Relaxed crystal structures

Sc4Pt3Ga (R-3m), relaxed in r2SCAN:
{"group": "R-3m", "cell": {"a": 4.662, "c": 22.96}, "sites": [["Sc", "6c", 0, 0, 0.1216], ["Sc", "6c", 0, 0, 0.3726], ["Pt", "3a", 0, 0, 0], ["Pt", "6c", 0, 0, 0.2423], ["Ga", "3b", 0, 0, 0.5]]}

Sc6GaSi2 (Immm), relaxed in r2SCAN:
{"group": "Immm", "cell": {"a": 8.711, "b": 8.849, "c": 9.576}, "sites": [["Sc", "8l", 0, 0.2944, 0.3244], ["Sc", "8m", 0.1959, 0, 0.2478], ["Sc", "8n", 0.1809, 0.2736, 0], ["Ga", "2a", 0, 0, 0], ["Ga", "2c", 0.5, 0.5, 0], ["Si", "4e", 0.3522, 0, 0], ["Si", "4j", 0.5, 0, 0.3773]]}

Sc6GaSi2 (P-62m), relaxed in r2SCAN:
{"group": "P-62m", "cell": {"a": 7.351, "c": 3.974}, "sites": [["Sc", "3f", 0.2568, 0, 0], ["Sc", "3g", 0.5884, 0, 0.5], ["Ga", "1b", 0, 0, 0.5], ["Si", "2c", "1/3", "2/3", 0]]}

Sc4Pt3Ga (Im-3m), relaxed in r2SCAN:
{"group": "Im-3m", "cell": {"a": 6.592}, "sites": [["Sc", "8c", 0.25, 0.25, 0.25], ["Pt", "6b", 0, 0.5, 0.5], ["Ga", "2a", 0, 0, 0]]}

Sc4Pt3Ga (R3m), relaxed in r2SCAN:
{"group": "R3m", "cell": {"a": 9.318, "c": 5.716}, "sites": [["Sc", "3a", 0, 0, 0], ["Sc", "9b", 0.1626, 0.8374, 0.3012], ["Pt", "9b", 0.1534, 0.8466, 0.7921], ["Ga", "3a", 0, 0, 0.5174]]}
